Relaxed structures: R-3m KLaTe2(01-12) on Pm-3m BaSnO3(110)

3 cells of KLaTe2(01-12) on 5 of BaSnO3(110), with [20-2-1] along [1-1-2]; the film is strained by +4.0% and −3.7% in the plane and +0.2% along its normal. The learned potential PET-MAD placed the film on the substrate, for up to three pairs of terminations. DFT then relaxed up to 6 Å on each side of the interface, with the rest of the substrate held and the rest of the film rigid, and the same atoms of each slab alone.

The interface (35 Ba, 15 K, 15 La, 105 O, 35 Sn and 30 Te atoms), relaxed in r2SCAN+rVV10:
235
Lattice="-8.2465 5.8312 0 -4.1233 -11.6624 0 0 0 53.76" pbc="T T F"
O -10.307 -7.192 7.236
O -6.184 -7.192 7.236
O -10.307 -1.361 7.236
O -6.184 -1.361 7.236
O -2.061 -1.361 7.236
Ba -8.245 -5.979 8.245
Ba -4.122 -5.979 8.245
Ba -8.245 -0.147 8.245
Ba -4.122 -0.147 8.245
Ba -8.245 5.684 8.245
O -4.122 -9.041 8.389
O -8.245 -3.21 8.389
O -4.122 -3.21 8.389
O -8.245 2.621 8.389
O -4.122 2.621 8.389
Sn -6.183 -8.688 8.486
Sn -10.307 -2.857 8.486
Sn -6.183 -2.857 8.486
Sn -2.06 -2.857 8.486
Sn -6.183 2.974 8.486
O -10.308 -4.527 9.684
O -6.185 -4.527 9.684
O -2.061 -4.527 9.684
O -6.185 1.304 9.684
O -2.061 1.304 9.684
O -6.188 -7.433 10.057
O -10.312 -1.601 10.057
O -6.188 -1.601 10.057
O -2.065 -1.601 10.057
O -6.188 4.23 10.057
O -4.124 -11.645 11.316
Sn -10.309 -5.837 11.32
O -8.247 -5.814 11.316
Sn -6.185 -5.837 11.32
O -4.124 -5.814 11.316
Sn -10.309 -0.005 11.32
O -8.247 0.017 11.316
Sn -6.185 -0.005 11.32
O -4.124 0.017 11.316
Sn -2.062 -0.005 11.32
Ba -4.126 -8.774 11.367
Ba -8.249 -2.942 11.367
Ba -4.126 -2.942 11.367
Ba -8.249 2.889 11.367
Ba -4.126 2.889 11.367
O -6.185 -7.289 12.789
O -10.308 -4.373 12.789
O -6.185 -4.373 12.789
O -2.062 -4.373 12.789
O -10.308 -1.458 12.789
O -6.185 -1.458 12.789
O -2.062 -1.458 12.789
O -6.185 1.458 12.789
O -2.062 1.458 12.789
O -6.185 4.373 12.789
Sn -6.185 -8.747 14.246
O -4.123 -8.747 14.246
Ba -8.246 -5.831 14.246
Ba -4.123 -5.831 14.246
Sn -10.308 -2.916 14.246
O -8.246 -2.916 14.246
Sn -6.185 -2.916 14.246
O -4.123 -2.916 14.246
Sn -2.062 -2.916 14.246
Ba -8.246 0 14.246
Ba -4.123 0 14.246
Ba 0 0 14.246
O -8.246 2.916 14.246
Sn -6.185 2.916 14.246
O -4.123 2.916 14.246
O -6.185 -7.289 15.704
O -10.308 -4.373 15.704
O -6.185 -4.373 15.704
O -2.062 -4.373 15.704
O -10.308 -1.458 15.704
O -6.185 -1.458 15.704
O -2.062 -1.458 15.704
O -6.185 1.458 15.704
O -2.062 1.458 15.704
O -6.185 4.373 15.704
Ba -4.123 -8.747 17.162
Sn -10.308 -5.831 17.162
O -8.246 -5.831 17.162
Sn -6.185 -5.831 17.162
O -4.123 -5.831 17.162
Sn -2.062 -5.831 17.162
Ba -8.246 -2.916 17.162
Ba -4.123 -2.916 17.162
O -8.246 0 17.162
Sn -6.185 0 17.162
O -4.123 0 17.162
Sn -2.062 0 17.162
O 0 0 17.162
Ba -8.246 2.916 17.162
Ba -4.123 2.916 17.162
O -6.185 -7.289 18.62
O -10.308 -4.373 18.62
O -6.185 -4.373 18.62
O -2.062 -4.373 18.62
O -10.308 -1.458 18.62
O -6.185 -1.458 18.62
O -2.062 -1.458 18.62
O -6.185 1.458 18.62
O -2.062 1.458 18.62
O -6.185 4.373 18.62
Sn -6.185 -8.747 20.078
O -4.123 -8.747 20.078
Ba -8.246 -5.831 20.078
Ba -4.123 -5.831 20.078
Sn -10.308 -2.916 20.078
O -8.246 -2.916 20.078
Sn -6.185 -2.916 20.078
O -4.123 -2.916 20.078
Sn -2.062 -2.916 20.078
Ba -8.246 0 20.078
Ba -4.123 0 20.078
Ba 0 0 20.078
O -8.246 2.916 20.078
Sn -6.185 2.916 20.078
O -4.123 2.916 20.078
O -6.185 -7.289 21.535
O -10.308 -4.373 21.535
O -6.185 -4.373 21.535
O -2.062 -4.373 21.535
O -10.308 -1.458 21.535
O -6.185 -1.458 21.535
O -2.062 -1.458 21.535
O -6.185 1.458 21.535
O -2.062 1.458 21.535
O -6.185 4.373 21.535
Ba -4.11 -2.931 22.949
Ba -4.139 -8.765 23.042
Ba -8.241 -8.719 23.02
Sn -6.215 -5.853 22.997
Sn -10.326 -5.837 23.003
O -8.265 -5.812 23.021
O -4.133 -5.8 22.97
Sn -2.067 -5.832 22.968
Ba -8.29 -2.947 22.968
O -8.236 -0.028 22.968
Sn -6.166 0.012 22.964
O -4.105 0.004 22.987
Sn -2.027 0.024 22.978
Ba -8.214 2.938 22.997
O -8.246 5.819 22.968
O -2.055 -1.459 24.416
O -10.335 -1.442 24.439
O -6.223 4.315 24.401
O -6.113 -10.225 24.51
O -6.165 -7.295 24.455
O -10.372 -4.376 24.483
O -6.197 -4.432 24.524
O -2.049 -4.405 24.51
O -6.09 -1.405 24.539
O -6.21 1.444 24.454
Ba -4.15 -5.881 25.702
O -8.237 -2.913 25.711
Ba -8.196 0.036 25.667
Ba -3.992 0.025 25.698
O -4.101 2.8 25.733
O -4.117 -3.096 25.84
Sn -6.192 -2.936 25.87
Sn -2.097 -2.829 25.894
O -4.112 -8.629 25.995
Ba -8.497 -5.831 25.959
Sn -10.278 -2.876 25.973
O -8.337 2.753 25.997
Sn -6.156 2.899 26.003
Ba -8.195 5.795 26.03
Sn -6.199 -8.748 26.059
O -10.4 -7.216 27.194
O -10.51 -4.244 27.444
O -5.903 -10.252 27.539
O -2.225 -1.561 27.462
O -6.257 -2.868 27.817
Te -6.241 -6.945 28.227
Te -10.117 -0.788 28.176
Te -5.961 0.979 28.186
La -3.813 -9.125 28.859
K -8.409 3.044 28.943
La -2.843 0.112 29.134
K -4.277 -4.374 29.188
K -9.459 -6.691 29.493
La -7.215 -1.787 29.525
Te -0.272 0.067 30.974
Te -8.762 -3.858 31.214
Te -4.462 -1.856 31.236
Te -4.064 2.387 31.362
Te -4.226 -7.147 31.5
Te -8.347 0.636 31.476
La -5.682 -9.368 33.242
K -9.803 -6.45 33.242
K -5.68 -4.506 33.242
K -1.556 -2.562 33.242
La -9.805 -1.593 33.242
La -5.682 0.351 33.242
Te -11.3 -3.708 35.12
Te -7.177 -1.765 35.12
Te -3.054 0.179 35.12
Te -6.871 -7.045 35.225
Te -2.748 -5.101 35.225
Te -6.871 2.673 35.225
La -4.244 -7.22 37.104
K -8.365 -4.302 37.103
K -4.242 -2.358 37.103
La -8.367 0.555 37.104
La -4.244 2.499 37.104
K -8.365 5.417 37.103
Te -5.739 -9.335 38.981
Te -9.862 -1.56 38.981
Te -5.739 0.384 38.981
Te -9.557 -6.841 39.086
Te -5.433 -4.897 39.086
Te -1.31 -2.953 39.086
La -6.93 -7.015 40.965
La -2.807 -5.071 40.965
K -11.051 -4.097 40.964
K -6.928 -2.153 40.964
K -2.804 -0.21 40.964
La -6.93 2.703 40.965
Te -4.256 -7.342 42.725
Te -8.379 0.433 42.725
Te -4.256 2.377 42.725
Te -8.099 -4.722 43.017
Te -3.976 -2.779 43.017
Te -8.099 4.996 43.017
K -5.592 -9.762 44.816
La -9.455 -7.139 44.814
La -5.332 -5.195 44.814
La -1.208 -3.251 44.814
K -9.716 -1.987 44.816
K -5.592 -0.043 44.816
Te -6.967 -7.074 46.58
Te -2.844 -5.13 46.58
Te -6.967 2.644 46.58

The strained slab of R-3m KLaTe2(01-12) alone (15 K, 15 La and 30 Te atoms), relaxed in r2SCAN+rVV10:
60
Lattice="-8.2465 5.8312 0 -4.1233 -11.6624 0 0 0 32" pbc="T T F"
Te -5.692 -9.203 6.518
Te -9.818 -1.421 6.521
Te -5.695 0.525 6.522
K -7.034 -6.556 8.266
K -2.911 -4.608 8.273
La -11.445 -3.322 8.29
La -7.322 -1.377 8.29
La -3.199 0.565 8.291
K -7.035 3.168 8.274
Te -8.661 -3.822 10.064
Te -4.539 -1.878 10.065
Te -0.416 0.066 10.066
Te -4.266 -7.025 10.373
Te -8.389 0.75 10.374
Te -4.265 2.694 10.373
La -5.713 -9.313 12.145
K -9.834 -6.395 12.144
K -5.71 -4.452 12.144
K -1.587 -2.508 12.144
La -9.836 -1.539 12.145
La -5.713 0.405 12.145
Te -11.331 -3.654 14.022
Te -7.208 -1.71 14.022
Te -3.084 0.234 14.022
Te -6.902 -6.99 14.127
Te -2.779 -5.047 14.127
Te -6.902 2.728 14.127
La -4.275 -7.165 16.006
K -8.396 -4.247 16.005
K -4.273 -2.303 16.005
K -0.149 -0.359 16.005
La -8.398 0.61 16.006
La -4.275 2.554 16.006
Te -5.77 -9.28 17.883
Te -9.893 -1.505 17.883
Te -5.77 0.439 17.883
Te -9.587 -6.786 17.989
Te -5.464 -4.842 17.989
Te -1.341 -2.898 17.989
La -6.961 -6.96 19.867
La -2.837 -5.017 19.867
K -11.082 -4.042 19.866
K -6.958 -2.099 19.866
K -2.835 -0.155 19.866
La -6.961 2.758 19.867
Te -4.287 -7.287 21.627
Te -8.41 0.488 21.627
Te -4.287 2.431 21.627
Te -8.13 -4.668 21.92
Te -4.007 -2.724 21.92
Te -8.13 5.051 21.92
K -5.623 -9.707 23.719
La -9.486 -7.084 23.716
La -5.362 -5.141 23.716
La -1.239 -3.197 23.716
K -9.746 -1.932 23.719
K -5.623 0.012 23.719
Te -6.998 -7.019 25.482
Te -2.874 -5.076 25.482
Te -6.998 2.699 25.482
